Relaxed structures: P-4m2 InGaSb2(100) [zincblende (110)] on P6322 BaAl2O4(0001)

4 cells of InGaSb2(100) on 5 of BaAl2O4(0001), with [010] along [1-100]; the film is strained by +1.4% and +1.0% in the plane and −0.8% along its normal. The learned potential PET-MAD placed the film on the substrate, for up to three pairs of terminations. DFT then relaxed up to 6 Å on each side of the interface, with the rest of the substrate held and the rest of the film rigid, and the same atoms of each slab alone.

The interface (50 Al, 25 Ba, 20 Ga, 20 In, 100 O and 40 Sb atoms), relaxed in r2SCAN+rVV10:
255
Lattice="0 8.9779 0 -12.9585 -4.489 0 0 0 56" pbc="T T F"
O -10.359 -2.994 6.632
O -12.951 1.495 6.632
O -7.767 1.495 6.632
O -2.584 1.495 6.632
O -5.176 5.984 6.632
Ba -10.371 -0.001 6.891
Ba -5.188 -0.001 6.891
Ba -0.005 -0.001 6.891
Ba -7.78 4.488 6.891
Ba -2.596 4.488 6.891
Al -10.367 -2.992 8.362
Al -7.775 1.497 8.362
Al -2.592 1.497 8.362
Al -5.183 5.986 8.362
Al 0 5.986 8.362
O -12.044 -2.912 8.938
O -9.462 -1.579 8.944
O -12.192 0.008 8.947
O -7.008 0.008 8.947
O -1.825 0.008 8.947
O -9.453 1.577 8.938
O -4.269 1.577 8.938
O -12.054 2.909 8.944
O -6.871 2.909 8.944
O -1.687 2.909 8.944
O -9.6 4.497 8.947
O -4.417 4.497 8.947
O -6.861 6.066 8.938
O -1.677 6.066 8.938
O -4.279 7.398 8.944
Al -7.776 -1.496 9.421
Al -10.368 2.993 9.421
Al -5.184 2.993 9.421
Al -0.001 2.993 9.421
Al -2.593 7.482 9.421
O -7.775 -1.5 11.162
Ba -10.368 0.001 11.161
Ba -5.184 0.001 11.161
Ba -0.001 0.001 11.161
O -10.366 2.989 11.162
O -5.183 2.989 11.162
O 0 2.989 11.162
Ba -7.776 4.49 11.161
Ba -2.592 4.49 11.161
O -2.591 7.478 11.162
Al -7.775 -1.496 12.902
Al -10.367 2.993 12.902
Al -5.183 2.993 12.902
Al 0 2.993 12.902
Al -2.592 7.482 12.902
O -8.686 -2.91 13.38
O -11.278 -1.579 13.38
O -6.095 -1.579 13.38
O -8.544 0 13.38
O -3.361 0 13.38
O -11.278 1.579 13.38
O -6.095 1.579 13.38
O -0.911 1.579 13.38
O -8.686 2.91 13.38
O -3.503 2.91 13.38
O -11.136 4.489 13.38
O -5.952 4.489 13.38
O -0.769 4.489 13.38
O -3.503 6.068 13.38
O -0.911 7.399 13.38
Al -10.367 -2.993 13.857
Al -7.775 1.496 13.857
Al -2.592 1.496 13.857
Al -5.183 5.985 13.857
Al 0 5.985 13.857
O -10.367 -2.993 15.597
Ba -10.367 0 15.597
Ba -5.183 0 15.597
Ba 0 0 15.597
O -7.775 1.496 15.597
O -2.592 1.496 15.597
Ba -7.775 4.489 15.597
Ba -2.592 4.489 15.597
O -5.183 5.985 15.597
O 0 5.985 15.597
Al -10.367 -2.993 17.336
Al -7.775 1.496 17.336
Al -2.592 1.496 17.336
Al -5.183 5.985 17.336
Al 0 5.985 17.336
O -12.047 -2.91 17.813
O -9.455 -1.579 17.813
O -12.19 0 17.813
O -7.006 0 17.813
O -1.823 0 17.813
O -9.455 1.579 17.813
O -4.272 1.579 17.813
O -12.047 2.91 17.813
O -6.864 2.91 17.813
O -1.68 2.91 17.813
O -9.598 4.489 17.813
O -4.415 4.489 17.813
O -6.864 6.068 17.813
O -1.68 6.068 17.813
O -4.272 7.399 17.813
Al -7.775 -1.496 18.291
Al -10.367 2.993 18.291
Al -5.183 2.993 18.291
Al 0 2.993 18.291
Al -2.592 7.482 18.291
O -7.775 -1.496 20.03
Ba -10.367 0 20.03
Ba -5.183 0 20.03
Ba 0 0 20.03
O -10.367 2.993 20.03
O -5.183 2.993 20.03
O 0 2.993 20.03
Ba -7.775 4.489 20.03
Ba -2.592 4.489 20.03
O -2.592 7.482 20.03
Al -7.775 -1.496 21.769
Al -10.367 2.993 21.769
Al -5.183 2.993 21.769
Al 0 2.993 21.769
Al -2.592 7.482 21.769
O -8.686 -2.91 22.247
O -11.278 -1.579 22.247
O -6.095 -1.579 22.247
O -8.544 0 22.247
O -3.361 0 22.247
O -11.278 1.579 22.247
O -6.095 1.579 22.247
O -0.911 1.579 22.247
O -8.686 2.91 22.247
O -3.503 2.91 22.247
O -11.136 4.489 22.247
O -5.952 4.489 22.247
O -0.769 4.489 22.247
O -3.503 6.068 22.247
O -0.911 7.399 22.247
Al -10.367 -3.002 22.711
Al -2.578 1.488 22.73
Al -12.957 1.476 22.783
Al -7.746 1.5 22.763
Al -5.218 5.995 22.759
Ba -5.143 0.103 24.321
Ba -12.931 -4.362 24.37
O -10.384 -3.332 24.412
Ba -10.297 0.224 24.374
O -2.435 1.185 24.44
Ba -7.841 4.559 24.431
O -7.517 1.461 24.521
Ba -2.723 4.711 24.496
O -5.458 6.029 24.511
O -12.826 1.279 24.567
O -8.957 -1.5 25.799
Al -10.232 -2.692 26.011
Al -2.645 1.683 26.084
O -4.343 2.03 26.079
O -9.457 2.156 26.126
O -1.829 6.796 26.067
O -11.769 -1.916 26.213
Al -7.751 1.791 26.247
Al -0.156 6.381 26.215
O -1.634 3.086 26.288
Al -5.289 6.22 26.272
O -4.46 -1.239 26.416
O -12.056 3.228 26.529
O -4.414 4.806 26.697
O -6.811 3.166 26.841
Al -0.081 3.484 26.783
O -9.656 4.905 26.909
Al -10.398 3.308 27.01
Al -5.075 3.258 27.024
Al -2.856 7.802 27.02
Al -7.869 -1.248 27.09
O -2.073 0.409 27.144
O -6.83 6.327 27.17
O -7.337 0.394 27.267
O -0.002 5.072 27.436
In -8.036 5.16 28.78
Sb -9.684 -1.492 29.215
Sb -3.25 3.078 29.277
In -1.729 0.753 29.387
In -1.215 5.068 29.39
In -7.873 0.636 29.497
Sb -9.506 2.863 29.481
Sb -2.89 7.244 29.611
Sb -6.176 5.155 31.201
Sb -12.504 -3.749 31.286
Sb -5.876 0.692 31.424
Sb -12.365 0.612 31.498
Ga -10.881 -1.626 31.587
Ga -11.048 2.973 31.58
Ga -4.535 3.063 31.567
Ga -4.622 7.278 31.596
In -7.731 0.695 33.591
In -1.263 0.682 33.574
In -7.716 5.137 33.574
In -1.281 5.163 33.634
Sb -9.395 -1.588 33.749
Sb -9.476 2.933 33.712
Sb -2.993 2.928 33.708
Sb -2.996 7.405 33.698
Sb -12.514 -3.813 35.863
Ga -11.021 -1.569 35.862
Ga -4.542 -1.569 35.862
Sb -12.514 0.676 35.863
Sb -6.035 0.676 35.863
Ga -11.021 2.92 35.862
Ga -4.542 2.92 35.862
Sb -6.035 5.165 35.863
Sb -9.498 -1.568 38.067
In -7.786 0.675 38.07
In -1.307 0.675 38.07
Sb -9.498 2.921 38.067
Sb -3.019 2.921 38.067
In -7.786 5.164 38.07
In -1.307 5.164 38.07
Sb -3.019 7.41 38.067
Sb -12.514 -3.813 40.275
Ga -11.021 -1.569 40.273
Ga -4.542 -1.569 40.273
Sb -12.514 0.676 40.275
Sb -6.035 0.676 40.275
Ga -11.021 2.92 40.273
Ga -4.542 2.92 40.273
Sb -6.035 5.165 40.275
Sb -9.498 -1.568 42.479
In -7.786 0.675 42.481
In -1.307 0.675 42.481
Sb -9.498 2.921 42.479
Sb -3.019 2.921 42.479
In -7.786 5.164 42.481
In -1.307 5.164 42.481
Sb -3.019 7.41 42.479
Sb -12.514 -3.813 44.686
Ga -11.021 -1.569 44.685
Ga -4.542 -1.569 44.685
Sb -12.514 0.676 44.686
Sb -6.035 0.676 44.686
Ga -11.021 2.92 44.685
Ga -4.542 2.92 44.685
Sb -6.035 5.165 44.686
Sb -9.436 -1.57 46.837
Sb -9.436 2.919 46.837
Sb -2.957 2.919 46.837
Sb -2.957 7.408 46.837
In -7.711 0.676 46.992
In -1.232 0.676 46.992
In -7.711 5.165 46.992
In -1.232 5.165 46.992
Ga -11.448 -1.572 48.537
Ga -4.969 -1.572 48.537
Ga -11.448 2.917 48.537
Ga -4.969 2.917 48.537
Sb -12.64 -3.817 49.382
Sb -12.64 0.672 49.382
Sb -6.161 0.672 49.382
Sb -6.161 5.161 49.382

The strained slab of P-4m2 InGaSb2(100) [zincblende (110)] alone (20 Ga, 20 In and 40 Sb atoms), relaxed in r2SCAN+rVV10:
80
Lattice="0 8.9779 0 -12.9585 -4.489 0 0 0 33.6" pbc="T T F"
Sb -9.732 -1.573 6.635
Sb -9.732 2.916 6.635
Sb -3.253 2.916 6.636
Sb -3.253 7.405 6.636
In -8.248 0.671 7.364
In -1.769 0.672 7.365
In -8.248 5.16 7.364
In -1.769 5.161 7.364
Sb -12.493 -3.816 9.022
Ga -10.988 -1.572 8.986
Sb -12.494 0.673 9.022
Sb -6.014 0.673 9.022
Ga -10.988 2.917 8.986
Ga -4.509 2.917 8.986
Sb -6.014 5.162 9.022
Ga -4.509 7.406 8.986
Sb -9.521 -1.57 11.239
In -7.797 0.674 11.236
In -1.317 0.674 11.236
Sb -9.521 2.919 11.239
Sb -3.042 2.918 11.239
In -7.797 5.163 11.236
In -1.318 5.163 11.236
Sb -3.042 7.408 11.239
Sb -12.53 -3.817 13.445
Ga -11.036 -1.572 13.443
Ga -4.557 -1.572 13.443
Sb -12.53 0.672 13.445
Sb -6.05 0.673 13.445
Ga -11.036 2.917 13.443
Ga -4.557 2.917 13.443
Sb -6.05 5.161 13.445
Sb -9.513 -1.571 15.648
Sb -9.513 2.917 15.648
Sb -3.034 2.917 15.648
Sb -3.034 7.406 15.648
In -7.802 0.672 15.651
In -1.322 0.672 15.651
In -7.802 5.161 15.651
In -1.322 5.161 15.651
Sb -12.53 -3.817 17.856
Ga -11.036 -1.572 17.854
Ga -4.557 -1.572 17.854
Sb -12.53 0.672 17.856
Sb -6.05 0.673 17.856
Ga -11.036 2.917 17.854
Ga -4.557 2.917 17.854
Sb -6.05 5.161 17.856
Sb -9.513 -1.571 20.06
In -7.802 0.672 20.062
In -1.322 0.672 20.062
Sb -9.513 2.917 20.06
Sb -3.034 2.917 20.06
In -7.802 5.161 20.062
In -1.322 5.161 20.062
Sb -3.034 7.406 20.06
Sb -12.53 -3.817 22.267
Ga -11.036 -1.572 22.266
Ga -4.557 -1.572 22.266
Sb -12.53 0.672 22.267
Sb -6.05 0.673 22.267
Ga -11.036 2.917 22.266
Ga -4.557 2.917 22.266
Sb -6.05 5.161 22.267
Sb -9.451 -1.573 24.418
Sb -9.451 2.916 24.418
Sb -2.972 2.915 24.418
Sb -2.972 7.404 24.418
In -7.727 0.673 24.573
In -1.247 0.673 24.573
In -7.727 5.162 24.573
In -1.247 5.162 24.573
Ga -11.464 -1.575 26.118
Ga -4.984 -1.575 26.118
Ga -11.464 2.913 26.118
Ga -4.984 2.913 26.118
Sb -12.655 -3.821 26.963
Sb -12.655 0.668 26.963
Sb -6.176 0.668 26.963
Sb -6.176 5.157 26.963

The interface (50 Al, 25 Ba, 20 Ga, 20 In, 100 O and 40 Sb atoms), relaxed in r2SCAN+rVV10:
255
Lattice="0 8.9779 0 -12.9585 -4.489 0 0 0 56" pbc="T T F"
Al -10.374 -2.994 6.61
Al -7.782 1.495 6.61
Al -2.599 1.495 6.61
Al -5.19 5.984 6.61
Al -0.007 5.984 6.61
O -12.04 -2.897 6.82
O -9.459 -1.601 6.84
O -12.217 0.004 6.828
O -7.034 0.004 6.828
O -1.85 0.004 6.828
O -9.448 1.592 6.82
O -4.264 1.592 6.82
O -12.05 2.888 6.84
O -6.867 2.888 6.84
O -1.684 2.888 6.84
O -9.625 4.493 6.828
O -4.442 4.493 6.828
O -6.856 6.081 6.82
O -1.673 6.081 6.82
O -4.275 7.376 6.84
Al -7.78 -1.498 7.26
Al -10.372 2.991 7.26
Al -5.188 2.991 7.26
Al -0.005 2.991 7.26
Al -2.597 7.48 7.26
O -12.954 -1.499 9.01
O -7.771 -1.499 9.01
Ba -10.371 -0.001 8.994
Ba -5.188 -0.001 8.994
Ba -0.004 -0.001 8.994
O -10.363 2.99 9.01
O -5.179 2.99 9.01
Ba -7.78 4.488 8.994
Ba -2.596 4.488 8.994
O -2.587 7.479 9.01
Al -7.775 -1.496 10.749
Al -10.367 2.993 10.749
Al -5.183 2.993 10.749
Al 0 2.993 10.749
Al -2.592 7.482 10.749
O -8.686 -2.91 11.226
O -11.278 -1.579 11.226
O -6.095 -1.579 11.226
O -8.544 0 11.226
O -3.361 0 11.226
O -11.278 1.579 11.226
O -6.095 1.579 11.226
O -0.911 1.579 11.226
O -8.686 2.91 11.226
O -3.503 2.91 11.226
O -11.136 4.489 11.226
O -5.952 4.489 11.226
O -0.769 4.489 11.226
O -3.503 6.068 11.226
O -0.911 7.399 11.226
Al -10.367 -2.993 11.704
Al -7.775 1.496 11.704
Al -2.592 1.496 11.704
Al -5.183 5.985 11.704
Al 0 5.985 11.704
O -10.367 -2.993 13.443
Ba -10.367 0 13.443
Ba -5.183 0 13.443
Ba 0 0 13.443
O -7.775 1.496 13.443
O -2.592 1.496 13.443
Ba -7.775 4.489 13.443
Ba -2.592 4.489 13.443
O -5.183 5.985 13.443
O 0 5.985 13.443
Al -10.367 -2.993 15.182
Al -7.775 1.496 15.182
Al -2.592 1.496 15.182
Al -5.183 5.985 15.182
Al 0 5.985 15.182
O -12.047 -2.91 15.659
O -9.455 -1.579 15.659
O -12.19 0 15.659
O -7.006 0 15.659
O -1.823 0 15.659
O -9.455 1.579 15.659
O -4.272 1.579 15.659
O -12.047 2.91 15.659
O -6.864 2.91 15.659
O -1.68 2.91 15.659
O -9.598 4.489 15.659
O -4.415 4.489 15.659
O -6.864 6.068 15.659
O -1.68 6.068 15.659
O -4.272 7.399 15.659
Al -7.775 -1.496 16.137
Al -10.367 2.993 16.137
Al -5.183 2.993 16.137
Al 0 2.993 16.137
Al -2.592 7.482 16.137
O -7.775 -1.496 17.876
Ba -10.367 0 17.876
Ba -5.183 0 17.876
Ba 0 0 17.876
O -10.367 2.993 17.876
O -5.183 2.993 17.876
O 0 2.993 17.876
Ba -7.775 4.489 17.876
Ba -2.592 4.489 17.876
O -2.592 7.482 17.876
Al -7.775 -1.496 19.615
Al -10.367 2.993 19.615
Al -5.183 2.993 19.615
Al 0 2.993 19.615
Al -2.592 7.482 19.615
O -8.686 -2.91 20.093
O -11.278 -1.579 20.093
O -6.095 -1.579 20.093
O -8.544 0 20.093
O -3.361 0 20.093
O -11.278 1.579 20.093
O -6.095 1.579 20.093
O -0.911 1.579 20.093
O -8.686 2.91 20.093
O -3.503 2.91 20.093
O -11.136 4.489 20.093
O -5.952 4.489 20.093
O -0.769 4.489 20.093
O -3.503 6.068 20.093
O -0.911 7.399 20.093
Al -10.367 -2.993 20.57
Al -7.775 1.496 20.57
Al -2.592 1.496 20.57
Al -5.183 5.985 20.57
Al 0 5.985 20.57
Ba -2.571 4.484 22.229
O -10.408 -3.103 22.332
Ba -10.378 0.049 22.266
Ba -5.185 0.082 22.335
Ba -0.002 0.065 22.33
O -12.827 1.339 22.283
O -7.876 1.583 22.303
O -2.672 1.626 22.33
Ba -7.779 4.487 22.272
O -5.029 5.808 22.308
Al -7.815 1.633 24.045
Al -5.169 5.973 24.037
Al -0.025 6.029 23.993
Al -10.386 -2.979 24.087
Al -2.63 1.601 24.095
O -6.902 6.142 24.227
O -1.766 6.146 24.181
O -9.432 -1.524 24.362
O -7.038 0.103 24.399
O -1.871 0.063 24.408
O -12.108 3.013 24.361
O -6.844 3.02 24.463
O -4.32 7.464 24.451
O -12.039 -2.798 24.623
O -9.469 1.741 24.633
O -12.301 0.111 24.737
O -4.28 1.701 24.689
O -1.651 2.926 24.681
O -9.685 4.563 24.808
Al -7.742 -1.44 24.853
O -4.53 4.605 24.932
Al -2.606 7.523 24.883
Al -12.946 -1.447 25.241
Al -10.539 3.057 25.169
Al -5.275 3.038 25.273
Ba -10.197 -0.047 26.425
Ba -5.338 -0.108 26.524
O -7.572 -1.524 26.572
Ba -7.656 4.836 26.602
Ba -2.309 4.813 26.57
O -2.315 7.368 26.576
Ba -0.322 -0.028 26.67
O -11.026 2.79 26.84
O -12.885 -1.425 27.03
O -5.697 2.846 26.988
In -10.936 2.937 28.983
Sb -10.104 -3.392 29.098
In -12.207 -1.462 29.1
In -5.304 2.96 29.123
Sb -3.467 0.85 29.255
Sb -3.997 5.426 29.398
Sb -10.058 0.435 29.608
In -5.217 -1.185 30.05
Sb -0.614 7.565 31.059
Sb -7.311 3.081 31.249
Sb -0.891 3.1 31.381
Ga -8.857 5.335 31.442
Ga -2.273 5.445 31.438
Ga -2.187 0.742 31.565
Sb -7.386 -1.362 31.687
Ga -8.793 0.91 31.82
In -12.132 3.132 33.51
In -5.565 3.108 33.538
In -12.017 -1.4 33.578
In -5.425 -1.44 33.737
Sb -3.8 0.86 33.684
Sb -10.318 5.314 33.672
Sb -3.749 5.298 33.668
Sb -10.415 0.908 33.843
Sb -7.25 -1.393 35.862
Ga -8.744 0.851 35.861
Ga -2.264 0.851 35.861
Sb -7.25 3.096 35.862
Sb -0.771 3.096 35.862
Ga -8.744 5.34 35.861
Ga -2.264 5.34 35.861
Sb -0.771 7.585 35.862
In -11.978 -1.394 38.069
In -5.499 -1.394 38.069
Sb -10.267 0.852 38.066
Sb -3.787 0.852 38.066
In -11.978 3.095 38.069
In -5.499 3.095 38.069
Sb -10.267 5.341 38.066
Sb -3.787 5.341 38.066
Sb -7.25 -1.393 40.274
Ga -8.744 0.851 40.272
Ga -2.264 0.851 40.272
Sb -7.25 3.096 40.274
Sb -0.771 3.096 40.274
Ga -8.744 5.34 40.272
Ga -2.264 5.34 40.272
Sb -0.771 7.585 40.274
In -11.978 -1.394 42.48
In -5.499 -1.394 42.48
Sb -10.267 0.852 42.478
Sb -3.787 0.852 42.478
In -11.978 3.095 42.48
In -5.499 3.095 42.48
Sb -10.267 5.341 42.478
Sb -3.787 5.341 42.478
Sb -7.25 -1.393 44.685
Ga -8.744 0.851 44.684
Ga -2.264 0.851 44.684
Sb -7.25 3.096 44.685
Sb -0.771 3.096 44.685
Ga -8.744 5.34 44.684
Ga -2.264 5.34 44.684
Sb -0.771 7.585 44.685
Sb -10.329 0.85 46.836
Sb -3.849 0.85 46.836
Sb -10.329 5.339 46.836
Sb -3.849 5.339 46.836
In -12.053 -1.393 46.99
In -5.574 -1.393 46.99
In -12.053 3.096 46.99
In -5.574 3.096 46.99
Ga -8.316 0.848 48.536
Ga -1.837 0.848 48.536
Ga -8.316 5.337 48.536
Ga -1.837 5.337 48.536
Sb -7.125 -1.398 49.381
Sb -7.125 3.091 49.381
Sb -0.645 3.091 49.381
Sb -0.645 7.58 49.381

The interface (50 Al, 25 Ba, 20 Ga, 20 In, 100 O and 40 Sb atoms), relaxed in r2SCAN+rVV10:
255
Lattice="0 8.9779 0 -12.9585 -4.489 0 0 0 56" pbc="T T F"
O -10.359 -2.994 6.561
O -12.951 1.495 6.561
O -7.767 1.495 6.561
O -2.584 1.495 6.561
O -5.176 5.984 6.561
Ba -10.371 -0.001 6.82
Ba -5.188 -0.001 6.82
Ba -0.005 -0.001 6.82
Ba -7.78 4.488 6.82
Ba -2.596 4.488 6.82
Al -10.367 -2.992 8.29
Al -7.775 1.497 8.29
Al -2.592 1.497 8.29
Al -5.183 5.986 8.29
Al 0 5.986 8.29
O -12.044 -2.912 8.867
O -9.462 -1.579 8.872
O -12.192 0.008 8.876
O -7.008 0.008 8.876
O -1.825 0.008 8.876
O -9.453 1.577 8.867
O -4.269 1.577 8.867
O -12.054 2.909 8.872
O -6.871 2.909 8.872
O -1.687 2.909 8.872
O -9.6 4.497 8.876
O -4.417 4.497 8.876
O -6.861 6.066 8.867
O -1.677 6.066 8.867
O -4.279 7.398 8.872
Al -7.776 -1.496 9.35
Al -10.368 2.993 9.35
Al -5.184 2.993 9.35
Al -0.001 2.993 9.35
Al -2.593 7.482 9.35
O -7.775 -1.5 11.091
Ba -10.368 0.001 11.09
Ba -5.184 0.001 11.09
Ba -0.001 0.001 11.09
O -10.366 2.989 11.091
O -5.183 2.989 11.091
O 0 2.989 11.091
Ba -7.776 4.49 11.09
Ba -2.592 4.49 11.09
O -2.591 7.478 11.091
Al -7.775 -1.496 12.831
Al -10.367 2.993 12.831
Al -5.183 2.993 12.831
Al 0 2.993 12.831
Al -2.592 7.482 12.831
O -8.686 -2.91 13.309
O -11.278 -1.579 13.309
O -6.095 -1.579 13.309
O -8.544 0 13.309
O -3.361 0 13.309
O -11.278 1.579 13.309
O -6.095 1.579 13.309
O -0.911 1.579 13.309
O -8.686 2.91 13.309
O -3.503 2.91 13.309
O -11.136 4.489 13.309
O -5.952 4.489 13.309
O -0.769 4.489 13.309
O -3.503 6.068 13.309
O -0.911 7.399 13.309
Al -10.367 -2.993 13.786
Al -7.775 1.496 13.786
Al -2.592 1.496 13.786
Al -5.183 5.985 13.786
Al 0 5.985 13.786
O -10.367 -2.993 15.525
Ba -10.367 0 15.525
Ba -5.183 0 15.525
Ba 0 0 15.525
O -7.775 1.496 15.525
O -2.592 1.496 15.525
Ba -7.775 4.489 15.525
Ba -2.592 4.489 15.525
O -5.183 5.985 15.525
O 0 5.985 15.525
Al -10.367 -2.993 17.265
Al -7.775 1.496 17.265
Al -2.592 1.496 17.265
Al -5.183 5.985 17.265
Al 0 5.985 17.265
O -12.047 -2.91 17.742
O -9.455 -1.579 17.742
O -12.19 0 17.742
O -7.006 0 17.742
O -1.823 0 17.742
O -9.455 1.579 17.742
O -4.272 1.579 17.742
O -12.047 2.91 17.742
O -6.864 2.91 17.742
O -1.68 2.91 17.742
O -9.598 4.489 17.742
O -4.415 4.489 17.742
O -6.864 6.068 17.742
O -1.68 6.068 17.742
O -4.272 7.399 17.742
Al -7.775 -1.496 18.22
Al -10.367 2.993 18.22
Al -5.183 2.993 18.22
Al 0 2.993 18.22
Al -2.592 7.482 18.22
O -7.775 -1.496 19.959
Ba -10.367 0 19.959
Ba -5.183 0 19.959
Ba 0 0 19.959
O -10.367 2.993 19.959
O -5.183 2.993 19.959
O 0 2.993 19.959
Ba -7.775 4.489 19.959
Ba -2.592 4.489 19.959
O -2.592 7.482 19.959
Al -7.775 -1.496 21.698
Al -10.367 2.993 21.698
Al -5.183 2.993 21.698
Al 0 2.993 21.698
Al -2.592 7.482 21.698
O -8.686 -2.91 22.175
O -11.278 -1.579 22.175
O -6.095 -1.579 22.175
O -8.544 0 22.175
O -3.361 0 22.175
O -11.278 1.579 22.175
O -6.095 1.579 22.175
O -0.911 1.579 22.175
O -8.686 2.91 22.175
O -3.503 2.91 22.175
O -11.136 4.489 22.175
O -5.952 4.489 22.175
O -0.769 4.489 22.175
O -3.503 6.068 22.175
O -0.911 7.399 22.175
Al -10.363 -2.994 22.627
Al -7.757 1.487 22.718
Al -2.568 1.49 22.695
Al -5.205 5.982 22.651
Al -0.008 5.979 22.667
Ba -5.14 0.084 24.213
Ba -12.884 -4.435 24.272
O -10.38 -3.194 24.337
Ba -10.4 0.195 24.285
O -2.387 1.218 24.449
O -12.913 1.428 24.418
O -5.328 5.969 24.386
O -7.57 1.265 24.502
Ba -7.852 4.637 24.484
Ba -2.697 4.718 24.471
Al -10.433 -2.785 26.018
O -9.543 2.102 26.034
O -9.443 -1.343 26.077
Al -2.656 1.654 26.12
O -4.358 1.966 26.095
Al -5.271 6.255 26.113
O -4.296 -1.279 26.215
Al -7.865 1.707 26.201
Al -0.031 6.248 26.152
O -12.127 -2.532 26.298
O -1.73 6.535 26.366
O -1.748 3.095 26.495
O -12.101 3.215 26.454
O -6.877 3.049 26.677
O -4.536 4.8 26.68
O -6.879 6.57 26.661
Al -0.083 3.286 26.755
O -9.673 4.843 26.768
O -12.39 0.334 26.949
Al -5.185 3.235 26.899
Al -10.442 3.309 26.866
Al -8.049 -1.264 27.027
Al -2.792 7.692 26.993
O -2.188 0.365 27.322
O -7.684 0.399 27.502
Sb -9.927 -1.738 29.238
Ga -2.302 0.589 29.307
Sb -3.662 2.892 29.295
Ga -8.416 0.53 29.36
Sb -9.855 2.757 29.414
Sb -3.507 7.17 29.522
Ga -8.658 5.043 29.943
Ga -2.217 4.968 30.005
Sb -0.392 0.589 31.384
In -11.485 -1.79 31.596
Sb -6.837 0.576 31.561
In -11.649 2.831 31.556
In -5.195 -1.662 31.745
In -5.069 2.746 31.691
Sb -0.23 4.956 31.701
Sb -6.756 4.998 31.762
Ga -1.774 0.544 33.736
Sb -9.812 -1.702 33.844
Ga -8.34 0.565 33.795
Sb -9.889 2.788 33.794
Ga -1.857 5.018 33.847
Sb -3.316 7.293 33.833
Sb -3.312 2.758 33.862
Ga -8.374 5.01 33.879
In -11.574 -1.706 36.034
In -5.095 -1.706 36.034
Sb -6.807 0.54 36.031
Sb -0.328 0.54 36.031
In -11.574 2.783 36.034
In -5.095 2.783 36.034
Sb -6.807 5.029 36.031
Sb -0.328 5.029 36.031
Sb -9.823 -1.705 38.239
Ga -8.33 0.539 38.237
Ga -1.85 0.539 38.237
Sb -9.823 2.784 38.239
Sb -3.344 2.784 38.239
Ga -8.33 5.028 38.237
Ga -1.85 5.028 38.237
Sb -3.344 7.273 38.239
In -11.574 -1.706 40.445
In -5.095 -1.706 40.445
Sb -6.807 0.54 40.443
Sb -0.328 0.54 40.443
In -11.574 2.783 40.445
In -5.095 2.783 40.445
Sb -6.807 5.029 40.443
Sb -0.328 5.029 40.443
Ga -8.33 0.539 42.649
Ga -1.85 0.539 42.649
Ga -8.33 5.028 42.649
Ga -1.85 5.028 42.649
Sb -9.823 -1.705 42.65
Sb -9.823 2.784 42.65
Sb -3.344 2.784 42.65
Sb -3.344 7.273 42.65
In -11.574 -1.706 44.857
In -5.095 -1.706 44.857
Sb -6.807 0.54 44.854
Sb -0.328 0.54 44.854
In -11.574 2.783 44.857
In -5.095 2.783 44.857
Sb -6.807 5.029 44.854
Sb -0.328 5.029 44.854
Sb -9.775 -1.708 47.055
Ga -8.284 0.537 47.108
Ga -1.805 0.537 47.108
Sb -9.775 2.781 47.055
Sb -3.296 2.781 47.055
Ga -8.284 5.026 47.108
Ga -1.805 5.025 47.108
Sb -3.296 7.27 47.055
In -12.023 -1.711 48.702
In -5.544 -1.711 48.702
In -12.023 2.778 48.702
In -5.544 2.778 48.702
Sb -7.005 0.532 49.454
Sb -0.526 0.532 49.454
Sb -7.005 5.021 49.454
Sb -0.526 5.021 49.454

The strained slab of P-4m2 InGaSb2(100) [zincblende (110)] alone (20 Ga, 20 In and 40 Sb atoms), relaxed in r2SCAN+rVV10:
80
Lattice="0 8.9779 0 -12.9585 -4.489 0 0 0 33.6" pbc="T T F"
Sb -9.982 -1.71 6.618
Sb -9.982 2.779 6.617
Sb -3.503 2.778 6.618
Sb -3.504 7.267 6.617
Ga -8.802 0.534 7.482
Ga -2.323 0.533 7.482
Ga -8.802 5.023 7.482
Ga -2.323 5.023 7.482
In -11.547 -1.708 9.004
In -5.068 -1.708 9.004
In -11.547 2.781 9.003
In -5.068 2.781 9.004
Sb -6.787 0.536 9.197
Sb -0.308 0.537 9.197
Sb -6.787 5.025 9.197
Sb -0.308 5.025 9.197
Sb -9.864 -1.708 11.303
Sb -9.864 2.781 11.303
Sb -3.385 2.781 11.304
Sb -3.385 7.27 11.304
Ga -8.359 0.536 11.375
Ga -1.879 0.536 11.375
Ga -8.359 5.025 11.375
Ga -1.88 5.025 11.375
Sb -6.816 0.536 13.548
Sb -0.337 0.536 13.548
Sb -6.816 5.025 13.548
Sb -0.337 5.025 13.548
In -11.584 -1.709 13.551
In -5.105 -1.709 13.551
In -11.584 2.779 13.551
In -5.105 2.78 13.551
Sb -9.833 -1.709 15.756
Ga -8.339 0.536 15.754
Ga -1.86 0.536 15.754
Sb -9.833 2.78 15.756
Sb -3.353 2.78 15.756
Ga -8.339 5.025 15.754
Ga -1.86 5.025 15.754
Sb -3.353 7.269 15.756
In -11.584 -1.709 17.962
In -5.105 -1.709 17.962
Sb -6.816 0.536 17.96
Sb -0.337 0.536 17.96
In -11.584 2.779 17.962
In -5.105 2.78 17.962
Sb -6.816 5.025 17.96
Sb -0.337 5.025 17.96
Sb -9.833 -1.709 20.167
Ga -8.339 0.536 20.166
Ga -1.86 0.536 20.166
Sb -9.833 2.78 20.167
Sb -3.353 2.78 20.167
Ga -8.339 5.025 20.166
Ga -1.86 5.025 20.166
Sb -3.353 7.269 20.167
In -11.584 -1.709 22.374
In -5.105 -1.709 22.374
Sb -6.816 0.536 22.371
Sb -0.337 0.536 22.371
In -11.584 2.779 22.374
In -5.105 2.78 22.374
Sb -6.816 5.025 22.371
Sb -0.337 5.025 22.371
Sb -9.784 -1.711 24.572
Ga -8.294 0.533 24.625
Ga -1.815 0.533 24.625
Sb -9.784 2.778 24.572
Sb -3.305 2.778 24.572
Ga -8.294 5.022 24.625
Ga -1.815 5.022 24.625
Sb -3.305 7.267 24.572
In -12.033 -1.714 26.219
In -5.554 -1.714 26.219
In -12.033 2.775 26.219
In -5.554 2.775 26.219
Sb -7.015 0.529 26.971
Sb -0.536 0.529 26.971
Sb -7.015 5.018 26.971
Sb -0.536 5.018 26.971
